Relaxed surfaces of Co (P63/mmc)

Miller indices refer to the conventional cell with roughly a = 2.5 Å, c = 4.0 Å. A slab's termination, or an adsorbate's site, needn't be the most stable one. Unless it was free, the lattice is the bulk crystal's, which may come from another functional.

A (0001) slab (Co4, net moment 6.9 μB), relaxed in RPBE:
4
Lattice="2.517 0 0 -1.2585 2.1798 0 0 0 20.1283" pbc="T T F"
Co 0 1.453 7.055
Co 1.259 0.727 9.015
Co 0 1.453 11.114
Co 1.259 0.727 13.074

A (0001) slab with O added as an adsorbate (Co16O, net moment 27.4 μB), relaxed in RPBE with the first 8 atoms held:
17
Lattice="5.0341 0 0 -2.517 4.3596 0 0 0 20.1283" pbc="T T F"
Co 0 1.453 5.805
Co 2.517 1.453 5.805
Co -1.259 3.633 5.805
Co 1.259 3.633 5.805
Co 1.259 0.727 7.765
Co 3.776 0.727 7.765
Co 0 2.906 7.765
Co 2.517 2.906 7.765
Co -1.259 3.633 9.844
Co 0.002 1.455 9.858
Co 2.515 1.454 9.858
Co 1.259 3.631 9.858
Co 3.776 0.727 11.779
Co 1.259 0.766 11.866
Co 0.034 2.887 11.866
Co 2.483 2.887 11.866
O -1.258 3.633 12.989

A (0001) slab with O added as an adsorbate (Co16O, net moment 27.6 μB), relaxed in RPBE with the first 8 atoms held:
17
Lattice="5.0341 0 0 -2.517 4.3596 0 0 0 20.1283" pbc="T T F"
Co 0 1.453 5.805
Co 2.517 1.453 5.805
Co -1.259 3.633 5.805
Co 1.259 3.633 5.805
Co 1.259 0.727 7.765
Co 3.776 0.727 7.765
Co 0 2.906 7.765
Co 2.517 2.906 7.765
Co 0 1.444 9.847
Co 2.517 1.453 9.835
Co -1.267 3.638 9.847
Co 1.267 3.638 9.847
Co 0 2.906 11.75
Co 1.287 0.743 11.882
Co 3.747 0.743 11.882
Co 2.517 2.873 11.882
O 0 0 13.023

A (0001) slab with CO added as an adsorbate (CCo16O, net moment 27.7 μB), relaxed in RPBE with the first 8 atoms held:
18
Lattice="5.0341 0 0 -2.517 4.3596 0 0 0 20.1283" pbc="T T F"
Co 0 1.453 5.805
Co 2.517 1.453 5.805
Co -1.259 3.633 5.805
Co 1.259 3.633 5.805
Co 1.259 0.727 7.765
Co 3.776 0.727 7.765
Co 0 2.906 7.765
Co 2.517 2.906 7.765
Co 0.007 1.449 9.87
Co 2.511 1.449 9.87
Co -1.258 3.64 9.87
Co 1.259 3.633 9.856
Co 3.777 0.724 11.811
Co 0.003 2.907 11.811
Co 2.517 2.907 11.812
Co 1.259 0.726 11.94
C 1.248 0.733 13.704
O 1.238 0.738 14.867

A (0001) slab with CO added as an adsorbate (CCo16O, net moment 27.3 μB), relaxed in RPBE with the first 8 atoms held:
18
Lattice="5.0341 0 0 -2.517 4.3596 0 0 0 20.1283" pbc="T T F"
Co 0 1.453 5.805
Co 2.517 1.453 5.805
Co -1.259 3.633 5.805
Co 1.259 3.633 5.805
Co 1.259 0.727 7.765
Co 3.776 0.727 7.765
Co 0 2.906 7.765
Co 2.517 2.906 7.765
Co 2.517 1.453 9.843
Co 0 1.45 9.858
Co -1.261 3.634 9.858
Co 1.261 3.634 9.858
Co 0 2.906 11.788
Co 1.258 0.727 11.873
Co 3.776 0.727 11.873
Co 2.517 2.908 11.874
C 2.517 4.357 13.25
O 0 0.001 14.439

A (0001) slab with CO added as an adsorbate (CCo16O, net moment 27.3 μB), relaxed in RPBE with the first 8 atoms held:
18
Lattice="5.0341 0 0 -2.517 4.3596 0 0 0 20.1283" pbc="T T F"
Co 0 1.453 5.805
Co 2.517 1.453 5.805
Co -1.259 3.633 5.805
Co 1.259 3.633 5.805
Co 1.259 0.727 7.765
Co 3.776 0.727 7.765
Co 0 2.906 7.765
Co 2.517 2.906 7.765
Co -0.001 1.457 9.854
Co 2.516 1.454 9.865
Co -1.256 3.631 9.853
Co 1.254 3.632 9.854
Co -0.002 2.907 11.803
Co 1.247 0.723 11.87
Co 3.782 0.723 11.875
Co 2.515 2.918 11.871
C 2.516 1.452 13.23
O 2.511 1.456 14.421
